Relaxed structures from a DFT study of an O vacancy near the interface of SiO2 on Si(001) (model 2)

They can include metastable forms and reference structures, such as a clean host or a free molecule. Learned potentials proposed many of the starting structures, and made any amorphous part.

A periodic cell (H12O167Si334), relaxed in HSE06:
513
Lattice="12.1738 12.1738 0 -12.1738 12.1738 0 0.0833 -0.0539 29.9199" pbc="T T T"
H -0.074 8.164 0.075
H -0.079 20.334 0.073
Si -3.125 6.94 0.227
Si -3.128 19.115 0.236
Si -5.145 10.743 0.56
Si 7.03 10.743 0.551
Si 4.102 5.25 0.69
O -4.336 7.922 0.691
O 7.835 7.924 0.695
Si 4.102 17.424 0.684
Si -11.242 12.575 0.833
Si 0.933 12.579 0.838
O -3.574 5.568 0.952
O -3.58 17.743 0.96
Si -2.124 3.008 1.111
O 3.885 6.799 1.093
Si -1.03 7.748 1.113
Si -2.123 15.182 1.114
O 3.879 18.971 1.089
Si -1.031 19.921 1.116
Si 0.009 4.096 1.242
O -10.13 11.426 1.17
O 2.043 11.427 1.172
H -8.646 13.397 1.172
H 3.525 13.399 1.175
Si -7.259 13.926 1.249
Si 4.912 13.927 1.248
Si 0.01 16.271 1.242
Si -1.263 11.639 1.286
Si 10.911 11.636 1.284
O 2.985 9.1 1.909
O 2.985 21.273 1.909
Si -4.862 8.841 1.961
Si 7.309 8.845 1.963
Si -6.02 12.222 2.233
Si 6.154 12.221 2.228
Si 1.127 2.334 2.306
Si -3.441 4.591 2.257
Si 1.128 14.51 2.31
Si -3.442 16.763 2.262
Si 3.541 7.654 2.438
Si -7.435 15.93 2.386
Si 4.74 15.933 2.382
Si 3.54 19.826 2.435
Si -0.131 6.068 2.485
Si -1.183 9.649 2.486
Si -9.661 10.563 2.474
Si 2.513 10.563 2.475
Si -2.251 13.323 2.503
Si 9.921 13.32 2.499
Si -0.13 18.241 2.487
Si -1.183 21.823 2.488
Si -6.587 8.006 3.524
Si 5.586 8.009 3.528
Si -3.145 9.19 3.637
Si 9.027 9.192 3.638
Si -7.819 11.496 3.628
Si 4.357 11.497 3.626
Si -5.439 16.446 3.554
Si 6.736 16.447 3.553
Si 2.953 3.003 3.687
Si 1.789 6.678 3.717
Si -4.242 12.835 3.653
Si 7.931 12.835 3.651
Si 2.956 15.18 3.687
Si 1.79 18.852 3.718
Si -1.905 5.46 3.842
Si 0.634 10.221 3.842
Si -1.904 17.634 3.844
Si 0.635 22.395 3.844
Si -0.528 1.814 3.886
Si -0.526 13.989 3.889
Si -6.044 6.129 4.908
Si 6.127 6.128 4.908
Si -7.236 9.717 5.03
Si 4.937 9.72 5.032
Si -3.682 10.995 5.031
Si 8.489 10.997 5.032
Si -8.497 13.339 4.981
Si 3.68 13.34 4.981
Si -4.867 14.652 5.003
Si 7.308 14.652 5.002
Si 2.387 4.836 5.057
Si -2.539 7.354 5.058
Si 0.048 12.106 5.138
Si 2.39 17.012 5.057
Si -2.54 19.529 5.058
Si 0.045 24.281 5.138
Si -1.203 3.655 5.17
Si 1.219 8.43 5.181
Si -1.201 15.83 5.171
Si 1.22 20.604 5.181
Si 4.286 5.48 6.312
Si 4.29 17.655 6.312
Si -4.32 6.707 6.416
Si -0.676 7.89 6.442
Si -9.071 9.096 6.412
Si 3.1 9.099 6.41
Si -5.471 10.361 6.413
Si 6.702 10.366 6.416
Si -1.837 11.54 6.412
Si 10.333 11.543 6.412
Si -10.281 12.739 6.421
Si 1.896 12.739 6.422
Si -6.69 14.005 6.355
Si 5.487 14.006 6.357
Si -3.063 15.209 6.433
Si 9.111 15.209 6.435
Si -4.323 18.881 6.414
Si -0.677 20.065 6.441
Si 0.616 4.271 6.494
Si 0.618 16.448 6.493
Si 3.676 7.275 7.744
Si -6.081 12.188 7.738
Si 6.094 12.191 7.747
Si -7.296 15.834 7.716
Si 4.883 15.837 7.718
Si 3.681 19.447 7.747
Si 1.249 2.398 7.774
Si -3.674 4.876 7.77
Si -0.034 6.091 7.822
Si -4.894 8.535 7.776
Si 7.275 8.535 7.773
Si -1.235 9.731 7.788
Si -9.694 10.923 7.776
Si 2.484 10.925 7.781
Si -2.434 13.37 7.763
Si 9.736 13.37 7.769
Si 1.253 14.575 7.771
Si -3.675 17.049 7.766
Si -0.031 18.267 7.82
Si -1.24 21.906 7.786
Si -0.59 1.778 9.12
Si 3.066 3.037 9.117
Si 1.832 6.72 9.119
Si -6.709 7.921 9.133
Si 5.457 7.925 9.129
Si -3.064 9.125 9.132
Si 9.103 9.127 9.127
Si 0.622 10.338 9.117
Si -7.883 11.577 9.117
Si 4.292 11.578 9.128
Si -4.254 12.757 9.105
Si 7.918 12.762 9.118
Si -0.587 13.956 9.114
Si 3.07 15.216 9.114
Si -5.49 16.426 9.119
Si 6.687 16.427 9.127
Si 1.834 18.894 9.119
Si 0.618 22.511 9.114
Si -1.856 5.465 9.158
Si -1.856 17.639 9.151
Si 2.441 4.878 10.448
Si -4.892 14.561 10.45
Si 2.447 17.054 10.448
Si -1.231 3.6 10.459
Si -6.071 6.105 10.473
Si 6.092 6.105 10.46
Si -2.446 7.322 10.493
Si 1.227 8.539 10.505
Si -7.301 9.765 10.482
Si 4.872 9.762 10.493
Si -3.642 10.956 10.491
Si 8.524 10.951 10.496
Si 0.022 12.142 10.507
Si -8.51 13.376 10.492
Si 3.666 13.386 10.494
Si 7.283 14.568 10.469
Si -1.228 15.778 10.454
Si -2.45 19.496 10.482
Si 1.227 20.716 10.501
Si 0.017 24.308 10.513
Si 0.601 4.256 11.775
Si 4.273 5.486 11.803
Si -5.476 10.376 11.831
Si 6.694 10.376 11.848
Si -3.062 15.132 11.785
Si 9.118 15.134 11.806
Si 0.606 16.432 11.772
Si 4.276 17.666 11.808
Si -4.274 18.913 11.83
Si -0.631 20.119 11.841
Si -4.261 6.732 11.852
Si -0.626 7.947 11.853
Si -9.126 9.2 11.852
Si 3.044 9.193 11.863
Si -1.805 11.519 11.87
Si 10.361 11.502 11.875
Si -10.318 12.734 11.875
Si 1.856 12.752 11.872
Si -6.69 13.966 11.857
Si 5.477 13.976 11.872
Si -3.696 16.994 13.04
Si 1.249 2.448 13.119
Si -3.669 4.82 13.083
Si -0.05 6.072 13.119
Si 3.694 7.338 13.126
Si 1.245 14.631 13.13
Si -0.047 18.251 13.107
Si 3.694 19.526 13.119
Si -4.819 8.612 13.205
Si 7.361 8.601 13.211
Si -2.459 13.332 13.201
Si 9.707 13.313 13.207
Si -7.272 15.835 13.157
Si 4.898 15.85 13.174
Si -1.185 9.737 13.318
Si -9.745 10.936 13.35
Si 2.427 10.953 13.337
Si -6.139 12.129 13.253
Si 6.021 12.136 13.266
Si -1.19 21.892 13.322
Si 1.806 18.939 14.349
Si -0.569 1.798 14.428
Si 1.805 6.744 14.356
Si -0.581 14.013 14.448
Si -1.922 17.583 14.391
Si 3.08 3.046 14.476
Si -1.897 5.415 14.454
Si -6.653 7.972 14.491
Si 5.526 7.962 14.492
Si 3.069 15.243 14.491
Si -5.43 16.435 14.502
Si 6.749 16.434 14.52
Si -4.296 12.694 14.577
Si 7.862 12.694 14.592
Si 9.146 9.148 14.705
Si -3.034 9.173 14.684
Si -7.904 11.505 14.739
Si 4.246 11.512 14.749
Si 0.605 10.37 14.764
Si 0.603 22.496 14.775
Si 2.543 4.989 15.667
Si 2.501 17.189 15.671
Si -1.195 3.59 15.772
Si -5.811 6.211 15.778
Si -2.768 7.115 15.836
Si -4.765 14.614 15.828
Si -1.203 15.832 15.775
Si -5.801 18.375 15.781
Si -2.745 19.24 15.829
Si 1.165 8.355 15.944
Si -8.504 13.47 15.935
Si 3.634 13.484 15.946
Si 7.386 14.609 15.862
Si -0.006 0.144 15.978
Si -0.03 12.359 16
Si 1.147 20.486 16.001
Si -7.313 9.573 16.102
Si 4.857 9.57 16.092
Si -3.68 10.99 16.135
Si 8.485 10.974 16.13
O -4.301 6.664 16.401
O -4.281 18.804 16.399
Si 0.614 4.495 16.94
Si 0.486 16.978 16.924
Si 4.24 6.042 16.98
Si 4.227 18.225 16.969
Si -0.684 7.297 17.088
Si -0.603 19.158 17.069
Si 10.117 12.42 17.184
Si -2.072 12.462 17.225
Si -6.602 14.165 17.17
Si 5.526 14.16 17.19
Si 9.361 14.737 17.166
Si -2.822 14.794 17.169
Si 3.213 8.219 17.258
Si -10.373 13.109 17.319
Si 1.715 13.307 17.304
Si 3.219 20.39 17.282
Si -5.418 9.963 17.519
Si 6.735 9.979 17.523
O -0.058 5.865 17.57
O -6.819 15.527 18.031
O 5.221 15.498 18.055
H -9.992 11.991 18.216
O -6.183 13.021 18.234
O 5.98 13.036 18.265
H 2.058 12.314 18.351
Si 1.337 15.435 18.448
Si 1.499 3.026 18.495
O -0.835 8.119 18.471
O -3.014 3.289 18.645
O -3.059 15.544 18.635
Si 4.232 16.627 18.65
O -0.791 19.585 18.643
Si 4.314 4.423 18.652
O -1.614 22.102 18.733
O 2.992 8.504 18.864
O 3.021 20.653 18.898
O 2.942 3.624 18.98
Si -6.143 11.608 18.998
Si 5.965 11.608 19.003
O 2.793 15.953 18.978
O -2.271 10.174 19.171
Si 10.646 11.476 19.23
Si -4.871 8.393 19.321
Si 7.334 8.443 19.334
O -3.269 20.153 19.338
O -3.318 7.851 19.392
Si -1.686 11.665 19.383
Si -1.729 20.643 19.414
O -5.883 7.115 19.47
O 6.337 7.154 19.505
Si -1.915 8.652 19.52
O -7.614 11.341 19.627
O 4.473 11.354 19.586
O 0.583 2.956 19.826
O -0.121 11.679 19.843
O 0.405 15.242 19.755
O -0.04 23.964 19.817
O 4.928 4.969 20.042
O 4.871 17.121 20.048
O -5.089 11.704 20.227
Si 8.981 15.248 20.241
Si -3.292 15.395 20.234
O 6.957 11.647 20.281
O 9.593 11.735 20.438
Si 2.945 8.312 20.472
H -5.092 9.208 20.537
O 8.089 13.938 20.498
O -4.298 14.167 20.505
Si 2.986 20.47 20.509
Si 5.426 6.388 20.625
H 7.133 9.236 20.564
O -2.523 12.275 20.628
Si 5.426 18.519 20.622
O -9.791 12.184 20.824
O 2.315 12.197 20.794
O -1.765 2.789 20.922
O 1.46 7.86 20.926
O -1.171 8.643 20.941
O -1.105 20.817 20.887
O -3.891 4.337 20.978
O 4.11 7.283 20.951
Si -8.478 11.243 20.982
Si 3.628 11.258 20.956
Si 8.206 12.396 20.957
Si -4.052 12.653 21.009
O -1.887 15.086 20.959
O -3.948 16.687 20.963
O 4.143 19.44 21.005
O 1.506 20.023 20.978
Si -0.19 2.748 21.213
O -8.909 9.713 21.21
O 3.21 9.725 21.189
Si -11.371 12.117 21.166
Si 0.739 12.127 21.152
Si -0.3 14.98 21.173
Si 0.042 7.899 21.706
O 0.18 13.535 21.692
Si 0.064 20.065 21.714
O 0.272 1.323 21.806
O -0.461 6.374 21.829
O -0.458 18.546 21.827
O -5.794 5.929 21.871
O -5.856 18.184 21.931
O -7.578 11.675 22.242
O 4.527 11.699 22.214
O 0.134 3.861 22.314
O 0.615 11.039 22.31
O 0.102 16.033 22.31
Si 7.37 16.876 22.275
Si -4.834 16.972 22.303
O 0.622 23.137 22.251
H 8.144 12.26 22.413
H -4.234 12.51 22.454
O 6.577 15.532 22.724
O -5.594 15.606 22.75
Si -0.167 5.29 22.973
Si -0.172 17.464 22.975
O 0.142 8.652 23.143
O 0.115 20.806 23.16
Si 0.048 22.381 23.539
O -3.917 5.15 23.559
Si 0.046 10.217 23.555
O -3.917 17.391 23.576
O -7.183 13.731 23.729
O 1.146 17.953 23.744
O 1.139 5.795 23.752
O -1.471 10.723 23.809
O 10.714 10.74 23.797
Si -7.55 12.167 23.773
Si 4.597 12.152 23.756
O 4.969 13.714 23.755
O -1.368 5.289 24.034
O -1.365 17.484 24.045
Si -6.062 14.819 24.087
Si 6.109 14.789 24.084
O -9.006 11.911 24.425
O 3.155 11.892 24.434
Si -2.754 4.765 24.623
O -6.446 11.395 24.647
O 5.722 11.36 24.587
Si -2.756 16.968 24.629
O -2.61 3.157 24.767
O -3.964 10.621 24.801
O 8.211 10.61 24.788
O -4.839 14.049 24.832
O 7.335 14.024 24.829
O -2.622 15.358 24.757
O 0.982 22.675 24.832
O 0.966 10.488 24.864
O 3.223 5.226 25.04
O 5.604 6.337 24.974
O -5.852 8.872 24.976
O 6.323 8.857 24.973
Si -2.448 11.091 25.042
Si 9.727 11.078 25.033
O 3.232 17.384 25.028
O 5.601 18.522 24.955
O -6.719 15.902 25.074
O 5.479 15.908 25.05
Si 1.641 5.409 25.22
O -2.52 12.71 25.222
O 9.653 12.692 25.237
Si 1.651 17.571 25.213
Si 6.725 10.372 25.35
Si -5.443 10.38 25.374
Si 4.732 5.086 25.509
Si -9.787 10.983 25.484
Si 2.378 10.971 25.499
Si -3.339 14.091 25.451
Si 8.832 14.071 25.457
Si 4.744 17.258 25.49
O 0.966 3.987 25.644
O 0.975 16.15 25.64
Si -6.142 7.59 25.893
Si 6.033 7.585 25.903
O -8.878 9.713 25.9
O 3.292 9.702 25.907
O -3.006 5.455 26.07
O -3.001 17.639 26.085
O 1.269 6.625 26.224
O -1.861 10.197 26.25
O 1.28 18.788 26.218
O -1.859 22.345 26.231
O -9.279 14.62 26.574
O 2.9 14.613 26.588
O -4.823 7.227 26.749
Si 1.368 2.914 26.796
O 7.351 7.234 26.764
Si 1.372 15.083 26.798
O 0.435 1.567 26.854
O -7.344 7.896 26.926
O 4.83 7.894 26.934
O -10.048 11.767 26.867
O 2.13 11.758 26.883
O 0.441 13.734 26.856
O -5.507 10.533 27.002
O 6.65 10.548 26.976
O -3.403 14.382 27.035
O 8.756 14.374 27.038
O 4.729 5.137 27.124
O 4.745 17.31 27.105
H -8.562 14.814 27.183
H 3.616 14.82 27.194
Si -3.913 6.011 27.289
Si -8.455 8.994 27.294
Si 3.718 8.989 27.303
Si -3.915 18.188 27.3
O -0.161 8.509 27.521
O -0.157 20.675 27.512
Si 1.081 7.434 27.614
Si -1.049 9.88 27.596
Si 1.086 19.602 27.604
Si -1.048 22.046 27.583
Si -11.281 12.404 27.682
Si 0.898 12.404 27.693
O -4.88 16.97 27.782
O 7.301 16.968 27.782
O -0.168 11.209 27.883
O 2.417 20.469 27.943
O -0.172 23.38 27.86
O 2.416 8.293 27.956
O -6.761 15.076 28.106
O 5.417 15.078 28.104
O 1.155 3.696 28.176
O 1.147 15.87 28.174
Si -6.414 16.666 28.168
Si 5.764 16.667 28.161
O -7.755 10.034 28.331
O 4.42 10.035 28.333
O -6.687 12.451 28.297
O 5.482 12.454 28.292
Si -6.346 10.855 28.378
Si 5.827 10.859 28.365
O -3.044 6.579 28.538
O -2.887 12.328 28.534
O 9.288 12.326 28.534
O -3.045 18.751 28.55
Si -3.306 13.89 28.554
Si 8.863 13.886 28.558
O 0.909 18.455 28.749
O 0.904 6.281 28.754
O -2.172 9.791 28.783
O -2.169 21.963 28.772
Si -6.325 13.833 29.062
Si 5.847 13.834 29.062
O -10.903 12.894 29.181
O 1.276 12.904 29.189
Si 1.298 4.795 29.326
O -4.732 13.979 29.301
O 7.439 13.972 29.308
Si 1.297 16.968 29.323
O -2.327 2.653 29.425
O -2.323 14.827 29.427
Si -2.781 11.093 29.612
Si 9.396 11.087 29.607
O -6.703 17.289 29.62
O 5.468 17.295 29.61
O 2.858 4.742 29.802
O 2.859 16.911 29.796
